Relaxed structures from a DFT study of these cases:
- MoO2Cl2 adsorbed on a full inhibitor layer of pivalic acid (bound by tBuCOOH → C5H9O2* + ½ H2; 3.9 per nm²) on bare TiN(100)
- the reaction MoO2Cl2 → MoO2Cl* + Cl* at a full inhibitor layer of pivalic acid (bound by tBuCOOH → C5H9O2* + ½ H2; 3.9 per nm²) on bare TiN(100)
- the reaction [C5H9O2]* + MoO2Cl2 → Cl* + [C5H9O2]MoO2Cl* at a full inhibitor layer of pivalic acid (bound by tBuCOOH → C5H9O2* + ½ H2; 3.9 per nm²) on bare TiN(100)
- MoO2Cl2 adsorbed on a full inhibitor layer of pivalic acid (bound by tBuCOOH → C5H9O2* + ½ H2; 3.9 per nm²), less one molecule per cell, on bare TiN(100)
- the reaction MoO2Cl2 → MoO2Cl2* (between the inhibitors) at a full inhibitor layer of pivalic acid (bound by tBuCOOH → C5H9O2* + ½ H2; 3.9 per nm²), less one molecule per cell, on bare TiN(100)
- the reaction [C5H9O2]* + MoO2Cl2 → Cl* + [C5H9O2]MoO2Cl* at a full inhibitor layer of pivalic acid (bound by tBuCOOH → C5H9O2* + ½ H2; 3.9 per nm²), less one molecule per cell, on bare TiN(100)

They can include metastable forms and reference structures, such as a clean host or a free molecule. Learned potentials proposed many of the starting structures, and made any amorphous part.

A slab (C35Cl2H63MoN80O16Ti80), relaxed in r2SCAN+rVV10 with the first 80 atoms held:
277
Lattice="13.3585 0 0 0 13.3585 0 0 0 30" pbc="T T F"
N 0 0 6
N 6.679 0 6
Ti 4.676 0.668 6
Ti 11.355 0.668 6
N 2.672 1.336 6
N 9.351 1.336 6
Ti 0.668 2.004 6
Ti 7.347 2.004 6
N 5.343 2.672 6
N 12.023 2.672 6
Ti 3.34 3.34 6
Ti 10.019 3.34 6
N 1.336 4.008 6
N 8.015 4.008 6
Ti 6.011 4.676 6
Ti 12.691 4.676 6
N 4.008 5.343 6
N 10.687 5.343 6
Ti 2.004 6.011 6
Ti 8.683 6.011 6
N 0 6.679 6
N 6.679 6.679 6
Ti 4.676 7.347 6
Ti 11.355 7.347 6
N 2.672 8.015 6
N 9.351 8.015 6
Ti 0.668 8.683 6
Ti 7.347 8.683 6
N 5.343 9.351 6
N 12.023 9.351 6
Ti 3.34 10.019 6
Ti 10.019 10.019 6
N 1.336 10.687 6
N 8.015 10.687 6
Ti 6.011 11.355 6
Ti 12.691 11.355 6
N 4.008 12.023 6
N 10.687 12.023 6
Ti 2.004 12.691 6
Ti 8.683 12.691 6
Ti 0 0 8.112
Ti 6.679 0 8.112
N 4.676 0.668 8.112
N 11.355 0.668 8.112
Ti 2.672 1.336 8.112
Ti 9.351 1.336 8.112
N 0.668 2.004 8.112
N 7.347 2.004 8.112
Ti 5.343 2.672 8.112
Ti 12.023 2.672 8.112
N 3.34 3.34 8.112
N 10.019 3.34 8.112
Ti 1.336 4.008 8.112
Ti 8.015 4.008 8.112
N 6.011 4.676 8.112
N 12.691 4.676 8.112
Ti 4.008 5.343 8.112
Ti 10.687 5.343 8.112
N 2.004 6.011 8.112
N 8.683 6.011 8.112
Ti 0 6.679 8.112
Ti 6.679 6.679 8.112
N 4.676 7.347 8.112
N 11.355 7.347 8.112
Ti 2.672 8.015 8.112
Ti 9.351 8.015 8.112
N 0.668 8.683 8.112
N 7.347 8.683 8.112
Ti 5.343 9.351 8.112
Ti 12.023 9.351 8.112
N 3.34 10.019 8.112
N 10.019 10.019 8.112
Ti 1.336 10.687 8.112
Ti 8.015 10.687 8.112
N 6.011 11.355 8.112
N 12.691 11.355 8.112
Ti 4.008 12.023 8.112
Ti 10.687 12.023 8.112
N 2.004 12.691 8.112
N 8.683 12.691 8.112
N 0 0.006 10.237
Ti 4.683 0.686 10.23
Ti 11.34 0.66 10.208
N 9.345 1.342 10.241
Ti 0.695 2.028 10.231
Ti 7.336 1.996 10.243
N 12.02 2.678 10.239
Ti 3.333 3.316 10.243
Ti 9.991 3.359 10.226
Ti 6.026 4.643 10.238
Ti 12.675 4.697 10.232
N 4.011 5.332 10.228
Ti 1.985 5.987 10.217
Ti 8.688 6.021 10.236
N 13.349 6.683 10.247
Ti 4.701 7.346 10.2
Ti 11.343 7.354 10.243
N 2.67 8.006 10.214
Ti 0.644 8.683 10.212
Ti 7.373 8.684 10.216
N 5.349 9.35 10.244
Ti 3.329 10.017 10.214
Ti 10.029 10.033 10.234
N 1.335 10.687 10.248
Ti 6.027 11.346 10.221
Ti 12.69 11.34 10.229
N 4.014 12.023 10.235
Ti 2.006 12.695 10.219
Ti 8.682 12.693 10.218
N 2.674 1.329 10.259
N 5.34 2.667 10.285
N 1.329 4.009 10.27
N 8.01 4.007 10.269
N 10.679 5.35 10.285
N 6.687 6.671 10.252
N 9.361 8.023 10.267
N 12.019 9.353 10.273
N 8.023 10.69 10.258
N 10.69 12.026 10.267
N 6.678 13.356 10.27
Ti 0.017 0.002 12.219
Ti 12.031 2.676 12.216
Ti 4.018 5.324 12.221
N 4.645 7.316 12.234
Ti 2.672 8.019 12.197
Ti 3.997 12.005 12.221
N 4.689 0.625 12.294
N 11.394 0.689 12.276
Ti 9.349 1.349 12.333
N 10.028 3.329 12.311
N 3.318 3.352 12.346
N 5.996 4.661 12.349
N 12.654 4.669 12.323
N 2.026 6.021 12.271
N 8.672 6.044 12.309
Ti 6.712 6.679 12.336
Ti 13.347 6.677 12.349
N 11.366 7.349 12.336
N 0.686 8.661 12.271
N 7.368 8.696 12.266
Ti 5.346 9.345 12.326
N 3.344 10.007 12.336
N 10.04 10.071 12.308
N 5.984 11.326 12.297
N 12.692 11.394 12.324
N 2.004 12.679 12.343
N 8.683 12.696 12.255
Ti 2.66 1.336 12.386
N 0.658 2.009 12.383
N 7.336 1.991 12.386
Ti 5.315 2.629 12.443
Ti 1.324 4.036 12.405
Ti 7.988 3.987 12.406
Ti 10.632 5.335 12.44
Ti 12.064 9.378 12.414
Ti 1.354 10.678 12.366
Ti 8.015 10.697 12.378
Ti 10.689 12.058 12.4
Ti 6.685 13.337 12.407
Ti 9.375 8.057 12.461
O 9.558 1.119 14.272
O 0.189 6.488 14.331
H 2.514 7.498 14.322
O 5.367 8.85 14.304
O 2.975 1.25 14.375
O 8.189 4.233 14.382
H 3.373 5.479 14.371
O 6.38 6.873 14.359
O 12.474 9.562 14.437
O 1.166 10.453 14.359
O 7.785 10.972 14.369
O 4.898 2.383 14.538
O 1.097 4.456 14.467
O 10.536 12.477 14.462
O 6.709 12.924 14.462
O 10.181 5.205 14.588
C 5.425 7.64 14.666
Cl 9.523 8.353 14.701
C 10.047 0.174 14.959
H 5.022 5.087 14.98
C 0.536 5.466 14.993
C 0.114 10.095 14.987
C 7.053 11.81 14.969
C 3.9 1.804 15.054
C 9.072 4.832 15.075
C 4.09 5.604 15.197
C 3.005 7.867 15.235
H 3.163 8.94 15.173
H 4.747 10.45 15.289
C 4.288 7.089 15.516
H 4.557 12.182 15.604
H 12.585 12.376 15.74
H 0.992 12.392 15.883
H 11.897 4.094 16.036
H 3.606 5.093 16.026
H 2.26 7.674 16.003
H 6.928 9.266 15.99
C 4.94 11.243 16.002
H 11.195 2.243 16.09
H 2.215 3.421 16.091
H 11.647 6.563 16.071
H 8.89 2.262 16.24
H 6.55 4.896 16.215
H 7.805 7.053 16.188
H 7.896 0.842 16.331
H 1.497 1.844 16.327
C 6.445 11.372 16.308
C 0.069 12.044 16.348
H 0.053 3.284 16.434
C 10.038 0.46 16.45
H 12.202 0.848 16.484
C 0.127 5.457 16.472
H 13.041 7.549 16.452
C 0.063 10.508 16.455
C 3.633 1.829 16.568
H 7.304 3.359 16.556
C 8.67 5.067 16.563
H 11.274 10.187 16.553
H 2.815 13.17 16.551
C 8.793 1.302 16.732
C 11.263 1.349 16.706
C 2.274 2.518 16.69
C 12.774 4.125 16.679
C 12.533 6.622 16.704
H 2.22 10.374 16.714
C 7.316 4.411 16.815
H 9.446 7.085 16.843
C 7.034 10.032 16.752
C 8.486 6.562 16.875
H 8.109 10.14 16.944
H 4.402 11.02 16.926
H 9.455 11.775 16.919
H 4.802 3.61 17.004
C 4.692 7.284 16.989
H 6.309 0.013 17.169
C 3.429 0.445 17.189
H 5.682 2.105 17.206
H 5.651 6.814 17.209
H 4.765 8.344 17.231
C 12.163 10.013 17.157
C 1.307 10.082 17.234
C 4.709 2.578 17.334
H 2.11 4.95 17.324
H 11.104 12.168 17.33
H 13.345 12.483 17.344
C 10.1 12.565 17.301
H 9.986 3.528 17.411
H 1.323 9.006 17.41
H 12.218 8.951 17.37
H 4.362 13.303 17.401
H 10.596 5.181 17.541
C 1.273 5.62 17.482
H 1.64 6.645 17.5
C 6.621 12.37 17.451
C 9.706 4.563 17.566
H 3.937 6.835 17.636
H 2.075 2.75 17.738
H 12.446 4.031 17.714
H 6.538 9.715 17.673
H 8.674 1.456 17.807
H 11.282 1.653 17.755
H 12.233 6.661 17.754
H 7.647 12.406 17.803
H 7.056 4.518 17.871
H 8.05 6.584 17.883
H 2.901 0.579 18.137
H 12.049 10.522 18.116
H 1.293 10.572 18.21
H 6.002 12.039 18.29
H 9.805 12.785 18.327
H 4.466 2.575 18.399
H 0.866 5.414 18.476
H 9.278 4.652 18.568
Mo 9.158 8.582 18.93
O 9.498 10.212 19.245
O 10.464 7.583 19.344
Cl 7.158 7.988 19.916

A slab (C30Cl2H54MoN80O14Ti80), relaxed in r2SCAN+rVV10 with the first 80 atoms held:
261
Lattice="13.3585 0 0 0 13.3585 0 0 0 30" pbc="T T F"
N 0 0 6
N 6.679 0 6
Ti 4.676 0.668 6
Ti 11.355 0.668 6
N 2.672 1.336 6
N 9.351 1.336 6
Ti 0.668 2.004 6
Ti 7.347 2.004 6
N 5.343 2.672 6
N 12.023 2.672 6
Ti 3.34 3.34 6
Ti 10.019 3.34 6
N 1.336 4.008 6
N 8.015 4.008 6
Ti 6.011 4.676 6
Ti 12.691 4.676 6
N 4.008 5.343 6
N 10.687 5.343 6
Ti 2.004 6.011 6
Ti 8.683 6.011 6
N 0 6.679 6
N 6.679 6.679 6
Ti 4.676 7.347 6
Ti 11.355 7.347 6
N 2.672 8.015 6
N 9.351 8.015 6
Ti 0.668 8.683 6
Ti 7.347 8.683 6
N 5.343 9.351 6
N 12.023 9.351 6
Ti 3.34 10.019 6
Ti 10.019 10.019 6
N 1.336 10.687 6
N 8.015 10.687 6
Ti 6.011 11.355 6
Ti 12.691 11.355 6
N 4.008 12.023 6
N 10.687 12.023 6
Ti 2.004 12.691 6
Ti 8.683 12.691 6
Ti 0 0 8.112
Ti 6.679 0 8.112
N 4.676 0.668 8.112
N 11.355 0.668 8.112
Ti 2.672 1.336 8.112
Ti 9.351 1.336 8.112
N 0.668 2.004 8.112
N 7.347 2.004 8.112
Ti 5.343 2.672 8.112
Ti 12.023 2.672 8.112
N 3.34 3.34 8.112
N 10.019 3.34 8.112
Ti 1.336 4.008 8.112
Ti 8.015 4.008 8.112
N 6.011 4.676 8.112
N 12.691 4.676 8.112
Ti 4.008 5.343 8.112
Ti 10.687 5.343 8.112
N 2.004 6.011 8.112
N 8.683 6.011 8.112
Ti 0 6.679 8.112
Ti 6.679 6.679 8.112
N 4.676 7.347 8.112
N 11.355 7.347 8.112
Ti 2.672 8.015 8.112
Ti 9.351 8.015 8.112
N 0.668 8.683 8.112
N 7.347 8.683 8.112
Ti 5.343 9.351 8.112
Ti 12.023 9.351 8.112
N 3.34 10.019 8.112
N 10.019 10.019 8.112
Ti 1.336 10.687 8.112
Ti 8.015 10.687 8.112
N 6.011 11.355 8.112
N 12.691 11.355 8.112
Ti 4.008 12.023 8.112
Ti 10.687 12.023 8.112
N 2.004 12.691 8.112
N 8.683 12.691 8.112
N 0 0 10.231
Ti 4.688 0.678 10.238
Ti 11.335 0.662 10.216
Ti 0.693 2.005 10.218
N 12.022 2.67 10.233
Ti 3.359 3.313 10.213
Ti 9.999 3.348 10.226
N 1.337 4.01 10.234
Ti 6.028 4.661 10.245
Ti 12.664 4.68 10.218
N 4.014 5.34 10.238
Ti 2.001 6.01 10.222
Ti 8.673 5.995 10.231
N 13.357 6.684 10.237
Ti 11.356 7.349 10.22
Ti 4.703 7.355 10.203
N 2.669 8.013 10.233
N 9.349 8.02 10.242
Ti 0.649 8.71 10.214
Ti 7.335 8.69 10.219
Ti 3.334 10.014 10.229
Ti 10.028 10.046 10.229
Ti 6.021 11.345 10.228
Ti 12.693 11.342 10.216
N 4.012 12.021 10.246
Ti 2.007 12.684 10.231
Ti 8.672 12.695 10.22
N 6.678 -0.001 10.277
N 2.68 1.326 10.253
N 9.345 1.339 10.267
Ti 7.348 2.004 10.258
N 5.353 2.669 10.276
N 8.012 4.002 10.279
N 10.679 5.348 10.255
N 6.684 6.675 10.262
N 5.339 9.354 10.256
N 12.014 9.352 10.251
N 1.337 10.69 10.267
N 8.02 10.687 10.251
N 10.687 12.028 10.259
Ti 0.024 0.003 12.215
Ti 12.039 2.681 12.229
Ti 1.334 4.016 12.218
Ti 4 5.344 12.226
Ti 13.352 6.674 12.227
Ti 2.663 8.014 12.213
Ti 9.361 8.029 12.225
Ti 3.986 12.007 12.236
N 4.687 0.632 12.322
N 11.398 0.692 12.258
N 0.676 2.011 12.344
N 10.039 3.323 12.29
N 3.322 3.371 12.289
N 8.672 6.05 12.31
N 4.644 7.33 12.265
N 11.356 7.351 12.347
N 0.676 8.655 12.303
N 7.368 8.694 12.302
N 5.98 11.33 12.307
N 12.686 11.384 12.285
N 8.69 12.693 12.258
Ti 2.672 1.345 12.37
Ti 9.346 1.338 12.38
N 7.352 1.995 12.404
Ti 5.342 2.661 12.407
Ti 8.026 4.019 12.419
N 6.004 4.678 12.369
N 12.698 4.677 12.371
Ti 10.693 5.346 12.373
N 2 6.012 12.376
Ti 6.682 6.691 12.376
Ti 5.349 9.344 12.368
Ti 12.02 9.365 12.37
N 3.324 10.007 12.361
N 10.023 10.027 12.364
Ti 1.314 10.674 12.403
Ti 8.018 10.679 12.365
Ti 10.689 12.03 12.369
N 2.002 12.685 12.378
Ti 6.683 13.329 12.416
O 7.897 10.944 14.348
O 9.721 1.112 14.4
O 2.921 1.544 14.369
H 12.817 2.191 14.437
O 4.924 2.553 14.432
O 8.405 4.246 14.432
O 10.412 5.238 14.373
O 6.381 6.949 14.4
O 5.343 8.932 14.386
O 12.287 9.497 14.366
O 10.767 12.497 14.391
O 0.953 10.453 14.452
O 6.875 12.934 14.452
C 10.643 0.334 14.79
H 3.267 6.391 14.755
C 5.568 7.793 14.889
H 0.079 13.282 14.89
C 3.909 2.049 14.991
H 11.26 2.908 15.001
C 9.378 4.828 14.989
C 13.316 9.889 14.996
C 7.439 11.935 14.991
C 12.114 2.29 15.277
H 4.613 5.321 15.252
C 3.938 6.117 15.581
H 3.159 8.78 15.659
C 11.681 0.9 15.765
C 12.893 13.34 15.843
H 8.144 6.944 15.945
H 1.192 7.757 15.86
H 12.807 7.459 16.011
H 12.667 2.812 16.062
H 9.89 7.215 16.101
C 4.728 7.344 16.079
H 12.603 12.327 16.108
H 4.649 13.317 16.344
H 3.311 5.746 16.394
C 0.299 7.993 16.442
H 9.732 11.623 16.439
H 2.89 0.012 16.469
C 3.836 1.971 16.508
H 1.665 2.13 16.525
C 9.305 5.158 16.474
C 9.034 6.677 16.515
C 3.761 8.436 16.503
C 0.006 9.51 16.473
H 8.854 10.105 16.503
C 7.567 11.857 16.509
H 0.24 0.358 16.587
H 7.254 4.459 16.598
H 11.211 9.223 16.581
H 6.451 10.002 16.588
H 8.265 0.547 16.653
H 5.97 2.331 16.735
H 11.463 5.381 16.655
H 2.034 10.275 16.719
H 5.424 11.433 16.709
C 3.815 0.467 16.829
H 2.496 3.674 16.768
H 4.289 9.302 16.9
C 8.863 11.13 16.873
H 6.556 0.353 16.998
C 2.529 2.605 16.987
H 4.964 3.749 17.006
H 6.285 6.138 16.994
C 6.384 11.008 17.003
H 10.148 1.659 17.111
H 8.441 3.294 17.149
C 8.192 4.358 17.138
C 12.005 9.708 17.145
C 7.531 13.251 17.124
C 11.035 1.026 17.153
C 5.025 2.67 17.156
H 10.857 3.829 17.236
C 10.637 4.892 17.172
C 1.079 10.28 17.237
H 11.757 10.766 17.245
C 5.598 6.933 17.266
H 3.097 8.049 17.277
H 0.781 11.32 17.377
H 10.744 0.05 17.545
H 0.46 7.636 17.459
H 8.898 6.992 17.552
H 6.178 7.779 17.643
H 11.75 1.481 17.842
H 3.893 0.313 17.907
H 8.974 11.108 17.96
H 2.449 2.484 18.071
H 4.951 6.576 18.071
H 12.038 9.275 18.148
H 6.414 10.943 18.093
H 5.025 2.479 18.231
H 8.053 4.687 18.17
H 10.593 5.282 18.191
H 1.214 9.834 18.225
H 7.746 13.19 18.193
O 13.335 3.861 18.316
O 2.056 5.744 18.438
Mo 0.811 4.967 19.295
Cl 12.72 6.528 20.106
Cl 1.661 3.897 21.113

A slab (C30Cl2H54MoN80O14Ti80), relaxed in r2SCAN+rVV10 with the first 80 atoms held:
261
Lattice="13.3585 0 0 0 13.3585 0 0 0 30" pbc="T T F"
N 0 0 6
N 6.679 0 6
Ti 4.676 0.668 6
Ti 11.355 0.668 6
N 2.672 1.336 6
N 9.351 1.336 6
Ti 0.668 2.004 6
Ti 7.347 2.004 6
N 5.343 2.672 6
N 12.023 2.672 6
Ti 3.34 3.34 6
Ti 10.019 3.34 6
N 1.336 4.008 6
N 8.015 4.008 6
Ti 6.011 4.676 6
Ti 12.691 4.676 6
N 4.008 5.343 6
N 10.687 5.343 6
Ti 2.004 6.011 6
Ti 8.683 6.011 6
N 0 6.679 6
N 6.679 6.679 6
Ti 4.676 7.347 6
Ti 11.355 7.347 6
N 2.672 8.015 6
N 9.351 8.015 6
Ti 0.668 8.683 6
Ti 7.347 8.683 6
N 5.343 9.351 6
N 12.023 9.351 6
Ti 3.34 10.019 6
Ti 10.019 10.019 6
N 1.336 10.687 6
N 8.015 10.687 6
Ti 6.011 11.355 6
Ti 12.691 11.355 6
N 4.008 12.023 6
N 10.687 12.023 6
Ti 2.004 12.691 6
Ti 8.683 12.691 6
Ti 0 0 8.112
Ti 6.679 0 8.112
N 4.676 0.668 8.112
N 11.355 0.668 8.112
Ti 2.672 1.336 8.112
Ti 9.351 1.336 8.112
N 0.668 2.004 8.112
N 7.347 2.004 8.112
Ti 5.343 2.672 8.112
Ti 12.023 2.672 8.112
N 3.34 3.34 8.112
N 10.019 3.34 8.112
Ti 1.336 4.008 8.112
Ti 8.015 4.008 8.112
N 6.011 4.676 8.112
N 12.691 4.676 8.112
Ti 4.008 5.343 8.112
Ti 10.687 5.343 8.112
N 2.004 6.011 8.112
N 8.683 6.011 8.112
Ti 0 6.679 8.112
Ti 6.679 6.679 8.112
N 4.676 7.347 8.112
N 11.355 7.347 8.112
Ti 2.672 8.015 8.112
Ti 9.351 8.015 8.112
N 0.668 8.683 8.112
N 7.347 8.683 8.112
Ti 5.343 9.351 8.112
Ti 12.023 9.351 8.112
N 3.34 10.019 8.112
N 10.019 10.019 8.112
Ti 1.336 10.687 8.112
Ti 8.015 10.687 8.112
N 6.011 11.355 8.112
N 12.691 11.355 8.112
Ti 4.008 12.023 8.112
Ti 10.687 12.023 8.112
N 2.004 12.691 8.112
N 8.683 12.691 8.112
N 0 0.001 10.23
Ti 4.689 0.678 10.237
Ti 11.335 0.663 10.215
Ti 0.693 2.006 10.218
N 12.022 2.67 10.232
Ti 3.358 3.313 10.214
Ti 9.999 3.349 10.226
N 1.337 4.01 10.235
Ti 6.028 4.661 10.245
Ti 12.664 4.682 10.218
N 4.013 5.339 10.238
Ti 2 6.009 10.223
Ti 8.673 5.996 10.232
N 13.357 6.685 10.238
Ti 11.357 7.35 10.222
Ti 4.702 7.354 10.203
N 2.668 8.013 10.233
N 9.349 8.019 10.242
Ti 0.649 8.709 10.215
Ti 7.335 8.688 10.22
Ti 3.334 10.014 10.228
Ti 10.029 10.045 10.23
Ti 6.022 11.345 10.227
Ti 12.692 11.341 10.216
N 4.012 12.021 10.244
Ti 2.007 12.685 10.229
Ti 8.673 12.694 10.22
N 2.68 1.326 10.252
N 9.345 1.34 10.265
Ti 7.348 2.003 10.257
N 5.353 2.669 10.275
N 8.012 4.003 10.278
N 10.679 5.348 10.256
N 6.683 6.675 10.263
N 5.339 9.353 10.255
N 12.014 9.352 10.254
N 1.337 10.69 10.265
N 8.02 10.686 10.251
N 10.687 12.028 10.258
N 6.679 13.357 10.277
Ti 0.023 0.004 12.213
Ti 12.039 2.682 12.227
Ti 1.333 4.016 12.221
Ti 4 5.342 12.224
Ti 13.352 6.673 12.231
Ti 2.662 8.013 12.213
Ti 9.361 8.028 12.227
Ti 3.987 12.007 12.233
N 4.689 0.63 12.317
N 11.399 0.693 12.257
N 0.676 2.011 12.347
N 10.04 3.323 12.29
N 3.322 3.369 12.291
N 8.671 6.05 12.312
N 4.642 7.33 12.266
N 0.677 8.656 12.305
N 7.367 8.692 12.305
N 5.981 11.329 12.307
N 12.686 11.386 12.282
N 8.69 12.693 12.257
Ti 2.672 1.344 12.368
Ti 9.345 1.339 12.376
N 7.352 1.995 12.401
Ti 5.344 2.659 12.405
Ti 8.025 4.019 12.417
N 6.002 4.677 12.369
N 12.697 4.677 12.37
Ti 10.692 5.345 12.375
N 2.001 6.012 12.378
Ti 6.678 6.691 12.378
N 11.356 7.352 12.351
Ti 5.349 9.344 12.366
Ti 12.022 9.367 12.376
N 3.324 10.008 12.359
N 10.023 10.027 12.364
Ti 1.317 10.677 12.398
Ti 8.018 10.677 12.364
Ti 10.688 12.031 12.366
N 2.002 12.686 12.372
Ti 6.685 13.327 12.415
O 7.899 10.939 14.345
O 9.715 1.116 14.395
O 2.94 1.519 14.365
H 12.788 2.206 14.442
O 4.938 2.534 14.428
O 8.4 4.242 14.43
O 10.407 5.233 14.376
O 6.353 6.944 14.407
O 5.339 8.938 14.384
O 12.299 9.517 14.376
O 0.96 10.485 14.438
O 10.764 12.503 14.386
O 6.883 12.931 14.458
C 10.638 0.339 14.786
H 3.227 6.42 14.856
C 5.559 7.804 14.898
H 0.08 13.304 14.907
C 3.932 2.014 14.986
H 11.247 2.926 15.041
C 9.37 4.826 14.989
C 13.325 9.929 14.997
C 7.45 11.932 14.991
C 12.1 2.296 15.296
H 4.575 5.35 15.338
C 3.919 6.162 15.667
H 3.183 8.84 15.695
C 11.666 0.903 15.77
H 8.143 6.952 15.905
H 1.233 7.839 15.851
C 12.88 13.347 15.852
H 12.674 2.806 16.073
H 9.888 7.216 16.091
C 4.737 7.389 16.116
H 12.87 7.502 16.094
H 12.587 12.33 16.101
H 4.684 13.262 16.315
H 9.764 11.629 16.414
C 3.87 1.912 16.501
H 1.701 2.066 16.519
C 9.285 5.166 16.471
H 3.312 5.807 16.503
C 9.021 6.687 16.494
C 0.363 8.074 16.466
C 3.797 8.506 16.533
C 0.035 9.582 16.478
H 8.896 10.107 16.472
C 7.597 11.849 16.508
H 2.925 13.312 16.45
H 0.213 0.357 16.613
H 8.251 0.555 16.637
H 7.229 4.479 16.582
H 11.248 9.263 16.609
H 6.503 9.984 16.59
H 6.001 2.29 16.722
H 2.533 3.607 16.736
H 11.438 5.389 16.664
H 2.055 10.38 16.689
H 5.463 11.404 16.737
C 3.852 0.405 16.808
H 4.346 9.372 16.9
C 8.903 11.129 16.852
C 2.564 2.545 16.98
H 4.983 3.694 17.016
H 6.295 6.18 17.024
C 6.431 10.986 17.013
H 6.564 0.316 17.05
C 11.002 1.014 17.149
H 10.124 1.658 17.107
H 8.405 3.31 17.146
C 8.163 4.375 17.13
O 0.557 5.02 17.071
C 7.554 13.238 17.132
C 5.056 2.613 17.152
C 10.611 4.909 17.185
C 12.041 9.752 17.172
C 1.106 10.381 17.217
H 10.825 3.843 17.267
C 5.632 6.997 17.29
H 3.142 8.153 17.331
H 11.779 10.804 17.293
H 0.797 11.419 17.346
H 10.691 0.036 17.522
H 8.867 7.013 17.525
H 0.568 7.753 17.487
H 6.238 7.841 17.627
H 3.934 0.241 17.885
H 11.713 1.443 17.858
H 9.024 11.097 17.938
H 2.486 2.44 18.065
H 5.003 6.676 18.123
H 6.477 10.914 18.102
H 5.062 2.412 18.225
H 8.018 4.709 18.16
H 10.556 5.318 18.196
H 12.093 9.3 18.165
H 1.257 9.952 18.211
H 7.814 13.177 18.192
Mo 0.567 5.058 18.77
O 12.963 6.314 19.367
Cl 2.715 5.338 19.497
Cl 13.232 3.053 19.618
